Relaxed surfaces of Pd3S (Cmcm)

Miller indices refer to the conventional cell with roughly a = 7.4 Å, b = 5.3 Å, c = 6.4 Å. A slab's termination, or an adsorbate's site, needn't be the most stable one. Unless it was free, the lattice is the bulk crystal's, which may come from another functional.

A (112) slab with C added as an adsorbate (CPd48S16), relaxed in r2SCAN with the first 32 atoms held:
65
Lattice="9.0981 0 0 -1.7496 10.7716 0 0 0 23.8059" pbc="T T F"
S 0.938 1.74 6.188
S 5.487 1.74 6.188
Pd 3.17 1.355 6.725
Pd 7.719 1.355 6.725
Pd -0.873 7.959 6.707
Pd 3.676 7.959 6.707
Pd 0.095 3.744 6.812
Pd 4.644 3.744 6.812
Pd 1.415 9.34 6.844
Pd 5.964 9.34 6.844
Pd 1.377 6.442 6.997
Pd 5.926 6.442 6.997
S 3.602 5.74 7.203
S 8.151 5.74 7.203
Pd -0.852 10.721 7.637
Pd 3.697 10.721 7.637
Pd 2.263 4.229 8.475
Pd 6.813 4.229 8.475
S 2.37 9.082 8.871
S 6.919 9.082 8.871
Pd 0.069 8.551 9.264
Pd 4.618 8.551 9.264
Pd 3.149 0.336 9.365
Pd 7.698 0.336 9.365
Pd 0 5.722 9.365
Pd 4.549 5.722 9.365
Pd -0.069 2.892 9.466
Pd 4.48 2.892 9.466
S 2.179 2.362 9.859
S 6.728 2.362 9.859
Pd 2.307 7.2 10.264
Pd 6.856 7.2 10.264
Pd 0.83 0.734 11.007
Pd 5.368 0.803 11.109
S 0.965 5.567 11.42
S 5.505 5.609 11.422
Pd 3.195 5.051 11.784
Pd 7.745 5.089 11.847
Pd 7.724 2.298 11.922
Pd 0.005 7.581 11.899
Pd 4.56 7.624 11.944
Pd 3.072 2.254 11.988
Pd 1.314 10.151 12.029
Pd 5.858 10.211 12.042
S -1.013 9.59 12.32
S 3.549 9.647 12.459
Pd 5.422 3.709 12.747
Pd 0.868 3.815 12.929
Pd 2.282 7.96 13.6
Pd 6.778 8.018 13.63
S 4.137 2.257 14.087
S 8.56 2.283 14.108
Pd 6.326 1.509 14.289
Pd 7.436 4.213 14.527
Pd 3.175 4.316 14.48
Pd 0.058 6.337 14.471
Pd 0.002 9.055 14.488
Pd 4.513 9.557 14.47
Pd 1.748 1.847 14.671
Pd 4.553 6.742 14.65
Pd 8.844 0.059 14.825
Pd 3.744 0.064 14.851
S 6.768 6.28 15.13
S 2.273 6.265 15.165
C 0.02 10.767 15.241

A (112) slab with C added as an adsorbate (CPd48S16), relaxed in r2SCAN with the first 32 atoms held:
65
Lattice="9.0981 0 0 -1.7496 10.7716 0 0 0 23.8059" pbc="T T F"
S 0.938 1.74 6.188
S 5.487 1.74 6.188
Pd 3.17 1.355 6.725
Pd 7.719 1.355 6.725
Pd -0.873 7.959 6.707
Pd 3.676 7.959 6.707
Pd 0.095 3.744 6.812
Pd 4.644 3.744 6.812
Pd 1.415 9.34 6.844
Pd 5.964 9.34 6.844
Pd 1.377 6.442 6.997
Pd 5.926 6.442 6.997
S 3.602 5.74 7.203
S 8.151 5.74 7.203
Pd -0.852 10.721 7.637
Pd 3.697 10.721 7.637
Pd 2.263 4.229 8.475
Pd 6.813 4.229 8.475
S 2.37 9.082 8.871
S 6.919 9.082 8.871
Pd 0.069 8.551 9.264
Pd 4.618 8.551 9.264
Pd 3.149 0.336 9.365
Pd 7.698 0.336 9.365
Pd 0 5.722 9.365
Pd 4.549 5.722 9.365
Pd -0.069 2.892 9.466
Pd 4.48 2.892 9.466
S 2.179 2.362 9.859
S 6.728 2.362 9.859
Pd 2.307 7.2 10.264
Pd 6.856 7.2 10.264
Pd 0.849 0.783 11.125
Pd 5.353 0.793 11.088
S 0.933 5.572 11.439
S 5.495 5.594 11.423
Pd 7.723 5.071 11.839
Pd 1.335 9.987 11.845
Pd 3.174 5.118 11.873
Pd -0.036 7.583 11.941
Pd 4.56 7.621 11.947
Pd 5.838 10.131 11.892
Pd 3.149 2.3 11.956
Pd 7.66 2.27 11.972
S -1.036 9.627 12.448
S 3.564 9.664 12.446
Pd 0.855 3.696 12.792
Pd 5.384 3.814 12.923
Pd 2.254 7.774 13.657
Pd 6.841 7.99 13.69
S 4.079 2.316 14.137
S 8.635 2.275 14.155
Pd 4.09 0.044 14.258
Pd 8.629 0.015 14.36
Pd 1.802 1.606 14.397
Pd 6.337 1.598 14.382
Pd 0.094 9.387 14.386
Pd 4.574 9.352 14.439
Pd 7.576 4.265 14.527
Pd 2.917 4.259 14.615
Pd 4.63 6.55 14.576
Pd -0.048 6.633 14.664
C 2.716 6.314 14.909
S 6.797 6.279 15.267
S 1.6 5.754 16.006

A (112) slab with CH3 added as an adsorbate (CH3Pd48S16), relaxed in r2SCAN with the first 32 atoms held:
68
Lattice="9.0981 0 0 -1.7496 10.7716 0 0 0 23.8059" pbc="T T F"
S 0.938 1.74 6.188
S 5.487 1.74 6.188
Pd 3.17 1.355 6.725
Pd 7.719 1.355 6.725
Pd -0.873 7.959 6.707
Pd 3.676 7.959 6.707
Pd 0.095 3.744 6.812
Pd 4.644 3.744 6.812
Pd 1.415 9.34 6.844
Pd 5.964 9.34 6.844
Pd 1.377 6.442 6.997
Pd 5.926 6.442 6.997
S 3.602 5.74 7.203
S 8.151 5.74 7.203
Pd -0.852 10.721 7.637
Pd 3.697 10.721 7.637
Pd 2.263 4.229 8.475
Pd 6.813 4.229 8.475
S 2.37 9.082 8.871
S 6.919 9.082 8.871
Pd 0.069 8.551 9.264
Pd 4.618 8.551 9.264
Pd 3.149 0.336 9.365
Pd 7.698 0.336 9.365
Pd 0 5.722 9.365
Pd 4.549 5.722 9.365
Pd -0.069 2.892 9.466
Pd 4.48 2.892 9.466
S 2.179 2.362 9.859
S 6.728 2.362 9.859
Pd 2.307 7.2 10.264
Pd 6.856 7.2 10.264
Pd 0.814 0.789 11.096
Pd 5.374 0.788 11.105
S 0.954 5.596 11.442
S 5.501 5.582 11.423
Pd 3.185 5.076 11.841
Pd 7.741 5.077 11.825
Pd -0.016 7.611 11.938
Pd 4.531 7.593 11.931
Pd 1.284 10.122 11.923
Pd 5.834 10.101 11.893
Pd 3.134 2.28 11.955
Pd 7.68 2.281 11.963
S -1.037 9.629 12.428
S 3.5 9.611 12.425
Pd 0.876 3.743 12.84
Pd 5.412 3.758 12.858
Pd 6.766 7.999 13.634
Pd 2.235 8.017 13.684
S 4.082 2.253 14.114
S 8.638 2.274 14.135
Pd 6.307 1.556 14.336
Pd 8.574 0.028 14.394
Pd 1.767 1.571 14.379
Pd -0.018 9.405 14.43
Pd 4.539 9.404 14.414
Pd 4.018 0.018 14.453
Pd 7.58 4.246 14.511
Pd 3.053 4.189 14.592
Pd -0.091 6.642 14.612
Pd 4.51 6.589 14.566
S 6.718 6.245 15.128
S 2.158 6.227 15.17
C 2.216 6.627 16.955
H 2.117 7.703 17.069
H 1.389 6.114 17.44
H 3.167 6.284 17.356

A (112) slab with CH3 added as an adsorbate (CH3Pd48S16), relaxed in r2SCAN with the first 32 atoms held:
68
Lattice="9.0981 0 0 -1.7496 10.7716 0 0 0 23.8059" pbc="T T F"
S 0.938 1.74 6.188
S 5.487 1.74 6.188
Pd 3.17 1.355 6.725
Pd 7.719 1.355 6.725
Pd -0.873 7.959 6.707
Pd 3.676 7.959 6.707
Pd 0.095 3.744 6.812
Pd 4.644 3.744 6.812
Pd 1.415 9.34 6.844
Pd 5.964 9.34 6.844
Pd 1.377 6.442 6.997
Pd 5.926 6.442 6.997
S 3.602 5.74 7.203
S 8.151 5.74 7.203
Pd -0.852 10.721 7.637
Pd 3.697 10.721 7.637
Pd 2.263 4.229 8.475
Pd 6.813 4.229 8.475
S 2.37 9.082 8.871
S 6.919 9.082 8.871
Pd 0.069 8.551 9.264
Pd 4.618 8.551 9.264
Pd 3.149 0.336 9.365
Pd 7.698 0.336 9.365
Pd 0 5.722 9.365
Pd 4.549 5.722 9.365
Pd -0.069 2.892 9.466
Pd 4.48 2.892 9.466
S 2.179 2.362 9.859
S 6.728 2.362 9.859
Pd 2.307 7.2 10.264
Pd 6.856 7.2 10.264
Pd 0.836 0.764 11.046
Pd 5.372 0.801 11.093
S 0.955 5.575 11.429
S 5.497 5.601 11.431
Pd 3.19 5.071 11.81
Pd 7.731 5.062 11.811
Pd -0.023 7.576 11.925
Pd 4.538 7.616 11.948
Pd 1.329 10.078 11.89
Pd 3.121 2.269 11.964
Pd 7.696 2.27 11.952
Pd 5.856 10.158 11.983
S -0.986 9.614 12.385
S 3.557 9.653 12.437
Pd 0.861 3.743 12.838
Pd 5.411 3.754 12.827
Pd 2.189 8.032 13.649
Pd 6.78 8.03 13.666
S 8.613 2.25 14.124
S 4.055 2.267 14.125
Pd 6.281 1.559 14.293
Pd 3.988 0.018 14.44
Pd 1.73 1.564 14.355
Pd 3.026 4.275 14.487
Pd 7.587 4.27 14.49
Pd 4.519 9.408 14.459
Pd 8.518 0.032 14.586
Pd -0.063 6.694 14.606
Pd 4.483 6.653 14.591
Pd -0.042 9.464 14.613
S 2.172 6.262 15.126
S 6.714 6.253 15.124
C 0.438 9.334 16.603
H 1.435 8.931 16.768
H -0.314 8.665 17.026
H 0.347 10.331 17.035

A (112) slab with CH3 added as an adsorbate (CH3Pd48S16), relaxed in r2SCAN with the first 32 atoms held:
68
Lattice="9.0981 0 0 -1.7496 10.7716 0 0 0 23.8059" pbc="T T F"
S 0.938 1.74 6.188
S 5.487 1.74 6.188
Pd 3.17 1.355 6.725
Pd 7.719 1.355 6.725
Pd -0.873 7.959 6.707
Pd 3.676 7.959 6.707
Pd 0.095 3.744 6.812
Pd 4.644 3.744 6.812
Pd 1.415 9.34 6.844
Pd 5.964 9.34 6.844
Pd 1.377 6.442 6.997
Pd 5.926 6.442 6.997
S 3.602 5.74 7.203
S 8.151 5.74 7.203
Pd -0.852 10.721 7.637
Pd 3.697 10.721 7.637
Pd 2.263 4.229 8.475
Pd 6.813 4.229 8.475
S 2.37 9.082 8.871
S 6.919 9.082 8.871
Pd 0.069 8.551 9.264
Pd 4.618 8.551 9.264
Pd 3.149 0.336 9.365
Pd 7.698 0.336 9.365
Pd 0 5.722 9.365
Pd 4.549 5.722 9.365
Pd -0.069 2.892 9.466
Pd 4.48 2.892 9.466
S 2.179 2.362 9.859
S 6.728 2.362 9.859
Pd 2.307 7.2 10.264
Pd 6.856 7.2 10.264
Pd 0.837 0.766 11.076
Pd 5.385 0.788 11.079
S 0.948 5.581 11.432
S 5.502 5.588 11.427
Pd 3.185 5.082 11.82
Pd 7.736 5.076 11.826
Pd 3.119 2.286 11.945
Pd -0.005 7.601 11.921
Pd 4.564 7.609 11.929
Pd 7.691 2.282 11.953
Pd 1.338 10.201 12.032
Pd 5.863 10.169 11.993
S -0.977 9.616 12.422
S 3.561 9.619 12.381
Pd 5.403 3.747 12.828
Pd 0.856 3.759 12.871
Pd 2.221 8.015 13.588
Pd 6.774 8.071 13.698
S 4.043 2.227 14.088
S 8.603 2.237 14.123
Pd 6.244 1.519 14.258
Pd 1.743 1.574 14.342
Pd 4.435 9.471 14.434
Pd 7.547 4.233 14.504
Pd 3.064 4.259 14.496
Pd -0.05 6.605 14.535
Pd -0.01 9.476 14.467
Pd 8.512 0.03 14.588
Pd 4.509 6.663 14.58
Pd 3.964 0.088 15.04
S 2.192 6.253 15.083
S 6.733 6.255 15.118
H 0.313 8.983 16.355
C 1.205 9.657 16.445
H 2.009 8.991 16.76
H 0.959 10.399 17.205
